Relaxed structures from a DFT study of CoSi2 (Fm-3m); fluorite-type structure, in uniaxial strain normal to (110)

They can include metastable forms, forms that only their symmetry keeps from distorting, and reference structures, such as a clean host or a free molecule. Many lattices were held, and may come from another functional.

The crystal (CoSi2), relaxed in r2SCAN with its uniaxial tensile strain held at 1.2% and no other strain:
{"group": "Immm", "cell": {"a": 3.757, "b": 3.802, "c": 5.313}, "sites": [["Co", "2a", 0, 0, 0], ["Si", "4j", 0, 0.5, 0.2482]]}

The crystal (CoSi2), relaxed in r2SCAN with its uniaxial tensile strain held at 3% and no other strain:
{"group": "Immm", "cell": {"a": 3.757, "b": 3.869, "c": 5.313}, "sites": [["Co", "2a", 0, 0, 0], ["Si", "4j", 0, 0.5, 0.2459]]}

The crystal (CoSi2), relaxed in r2SCAN with its uniaxial tensile strain held at 6% and no other strain:
{"group": "Immm", "cell": {"a": 3.757, "b": 3.982, "c": 5.313}, "sites": [["Co", "2a", 0, 0, 0], ["Si", "4j", 0, 0.5, 0.2428]]}

The crystal (CoSi2), relaxed in r2SCAN with its uniaxial tensile strain held at 9% and no other strain:
{"group": "Immm", "cell": {"a": 3.757, "b": 4.095, "c": 5.313}, "sites": [["Co", "2a", 0, 0, 0], ["Si", "4j", 0, 0.5, 0.2404]]}

The crystal (CoSi2), relaxed in r2SCAN with its uniaxial tensile strain held at 12% and no other strain:
{"group": "Immm", "cell": {"a": 3.757, "b": 4.207, "c": 5.313}, "sites": [["Co", "2a", 0, 0, 0], ["Si", "4j", 0, 0.5, 0.2382]]}

The crystal (CoSi2), relaxed in r2SCAN with its uniaxial tensile strain held at 15% and no other strain:
{"group": "Immm", "cell": {"a": 3.757, "b": 4.32, "c": 5.313}, "sites": [["Co", "2a", 0, 0, 0], ["Si", "4j", 0, 0.5, 0.2364]]}

The crystal (CoSi2), relaxed in r2SCAN with its uniaxial tensile strain held at 18% and no other strain:
{"group": "Immm", "cell": {"a": 3.757, "b": 4.433, "c": 5.313}, "sites": [["Co", "2a", 0, 0, 0], ["Si", "4j", 0, 0.5, 0.2352]]}

The crystal (CoSi2), relaxed in r2SCAN with its uniaxial tensile strain held at 21% and no other strain:
{"group": "Immm", "cell": {"a": 3.757, "b": 4.546, "c": 5.313}, "sites": [["Co", "2a", 0, 0, 0], ["Si", "4j", 0, 0.5, 0.2346]]}

The crystal (CoSi2), relaxed in r2SCAN with its uniaxial tensile strain held at 27% and no other strain:
{"group": "Immm", "cell": {"a": 3.757, "b": 4.771, "c": 5.313}, "sites": [["Co", "2a", 0, 0, 0], ["Si", "4j", 0, 0.5, 0.2334]]}

The crystal (CoSi2), relaxed in r2SCAN with its uniaxial tensile strain held at 30% and no other strain:
{"group": "Immm", "cell": {"a": 3.757, "b": 4.884, "c": 5.313}, "sites": [["Co", "2a", 0, 0, 0], ["Si", "4j", 0, 0.5, 0.2333]]}

The crystal (CoSi2), relaxed in r2SCAN with its uniaxial tensile strain held at 24% and no other strain:
{"group": "Immm", "cell": {"a": 3.757, "b": 4.658, "c": 5.313}, "sites": [["Co", "2a", 0, 0, 0], ["Si", "4j", 0, 0.5, 0.2339]]}

The crystal (CoSi2), relaxed in PBEsol with its uniaxial tensile strain held at 1.2% and no other strain:
{"group": "Immm", "cell": {"a": 3.758, "b": 3.803, "c": 5.315}, "sites": [["Co", "2a", 0, 0, 0], ["Si", "4j", 0, 0.5, 0.2483]]}

The crystal (CoSi2), relaxed in PBEsol with its uniaxial tensile strain held at 3% and no other strain:
{"group": "Immm", "cell": {"a": 3.758, "b": 3.871, "c": 5.315}, "sites": [["Co", "2a", 0, 0, 0], ["Si", "4j", 0, 0.5, 0.246]]}

The crystal (CoSi2), relaxed in PBEsol with its uniaxial tensile strain held at 6% and no other strain:
{"group": "Immm", "cell": {"a": 3.758, "b": 3.984, "c": 5.315}, "sites": [["Co", "2a", 0, 0, 0], ["Si", "4j", 0, 0.5, 0.2429]]}

The crystal (CoSi2), relaxed in PBEsol with its uniaxial tensile strain held at 9% and no other strain:
{"group": "Immm", "cell": {"a": 3.758, "b": 4.096, "c": 5.315}, "sites": [["Co", "2a", 0, 0, 0], ["Si", "4j", 0, 0.5, 0.2406]]}

The crystal (CoSi2), relaxed in PBEsol with its uniaxial tensile strain held at 12% and no other strain:
{"group": "Immm", "cell": {"a": 3.758, "b": 4.209, "c": 5.315}, "sites": [["Co", "2a", 0, 0, 0], ["Si", "4j", 0, 0.5, 0.2387]]}

The crystal (CoSi2), relaxed in PBEsol with its uniaxial tensile strain held at 15% and no other strain:
{"group": "Immm", "cell": {"a": 3.758, "b": 4.322, "c": 5.315}, "sites": [["Co", "2a", 0, 0, 0], ["Si", "4j", 0, 0.5, 0.2371]]}

The crystal (CoSi2), relaxed in PBEsol with its uniaxial tensile strain held at 18% and no other strain:
{"group": "Immm", "cell": {"a": 3.758, "b": 4.435, "c": 5.315}, "sites": [["Co", "2a", 0, 0, 0], ["Si", "4j", 0, 0.5, 0.2365]]}

The crystal (CoSi2), relaxed in PBEsol with its uniaxial tensile strain held at 21% and no other strain:
{"group": "Immm", "cell": {"a": 3.758, "b": 4.547, "c": 5.315}, "sites": [["Co", "2a", 0, 0, 0], ["Si", "4j", 0, 0.5, 0.2355]]}

The crystal (CoSi2), relaxed in PBEsol with its uniaxial tensile strain held at 27% and no other strain:
{"group": "Immm", "cell": {"a": 3.758, "b": 4.773, "c": 5.315}, "sites": [["Co", "2a", 0, 0, 0], ["Si", "4j", 0, 0.5, 0.2353]]}

The crystal (CoSi2), relaxed in PBEsol with its uniaxial tensile strain held at 30% and no other strain:
{"group": "Immm", "cell": {"a": 3.758, "b": 4.886, "c": 5.315}, "sites": [["Co", "2a", 0, 0, 0], ["Si", "4j", 0, 0.5, 0.2354]]}

The crystal (CoSi2), relaxed in PBEsol with its uniaxial tensile strain held at 33% and no other strain:
{"group": "Immm", "cell": {"a": 3.758, "b": 4.998, "c": 5.315}, "sites": [["Co", "2a", 0, 0, 0], ["Si", "4j", 0, 0.5, 0.2356]]}

The crystal (CoSi2), relaxed in PBEsol with its uniaxial tensile strain held at 24% and no other strain:
{"group": "Immm", "cell": {"a": 3.758, "b": 4.66, "c": 5.315}, "sites": [["Co", "2a", 0, 0, 0], ["Si", "4j", 0, 0.5, 0.2355]]}

The crystal (CoSi2), relaxed in RPBE with its uniaxial tensile strain held at 1.2% and no other strain:
{"group": "Immm", "cell": {"a": 3.808, "b": 3.854, "c": 5.386}, "sites": [["Co", "2a", 0, 0, 0], ["Si", "4j", 0, 0.5, 0.2482]]}

The crystal (CoSi2), relaxed in RPBE with its uniaxial tensile strain held at 3% and no other strain:
{"group": "Immm", "cell": {"a": 3.808, "b": 3.923, "c": 5.386}, "sites": [["Co", "2a", 0, 0, 0], ["Si", "4j", 0, 0.5, 0.2458]]}

The crystal (CoSi2), relaxed in RPBE with its uniaxial tensile strain held at 6% and no other strain:
{"group": "Immm", "cell": {"a": 3.808, "b": 4.037, "c": 5.386}, "sites": [["Co", "2a", 0, 0, 0], ["Si", "4j", 0, 0.5, 0.2425]]}

The crystal (CoSi2), relaxed in RPBE with its uniaxial tensile strain held at 9% and no other strain:
{"group": "Immm", "cell": {"a": 3.808, "b": 4.151, "c": 5.386}, "sites": [["Co", "2a", 0, 0, 0], ["Si", "4j", 0, 0.5, 0.24]]}

The crystal (CoSi2), relaxed in RPBE with its uniaxial tensile strain held at 12% and no other strain:
{"group": "Immm", "cell": {"a": 3.808, "b": 4.265, "c": 5.386}, "sites": [["Co", "2a", 0, 0, 0], ["Si", "4j", 0, 0.5, 0.2378]]}

The crystal (CoSi2), relaxed in RPBE with its uniaxial tensile strain held at 15% and no other strain:
{"group": "Immm", "cell": {"a": 3.808, "b": 4.38, "c": 5.386}, "sites": [["Co", "2a", 0, 0, 0], ["Si", "4j", 0, 0.5, 0.2363]]}

The crystal (CoSi2), relaxed in RPBE with its uniaxial tensile strain held at 18% and no other strain:
{"group": "Immm", "cell": {"a": 3.808, "b": 4.494, "c": 5.386}, "sites": [["Co", "2a", 0, 0, 0], ["Si", "4j", 0, 0.5, 0.2354]]}

The crystal (CoSi2), relaxed in RPBE with its uniaxial tensile strain held at 21% and no other strain:
{"group": "Immm", "cell": {"a": 3.808, "b": 4.608, "c": 5.386}, "sites": [["Co", "2a", 0, 0, 0], ["Si", "4j", 0, 0.5, 0.2346]]}

The crystal (CoSi2), relaxed in RPBE with its uniaxial tensile strain held at 27% and no other strain:
{"group": "Immm", "cell": {"a": 3.808, "b": 4.837, "c": 5.386}, "sites": [["Co", "2a", 0, 0, 0], ["Si", "4j", 0, 0.5, 0.2336]]}

The crystal (CoSi2), relaxed in RPBE with its uniaxial tensile strain held at 30% and no other strain:
{"group": "Immm", "cell": {"a": 3.808, "b": 4.951, "c": 5.386}, "sites": [["Co", "2a", 0, 0, 0], ["Si", "4j", 0, 0.5, 0.2335]]}

The crystal (CoSi2), relaxed in RPBE with its uniaxial tensile strain held at 24% and no other strain:
{"group": "Immm", "cell": {"a": 3.808, "b": 4.722, "c": 5.386}, "sites": [["Co", "2a", 0, 0, 0], ["Si", "4j", 0, 0.5, 0.234]]}
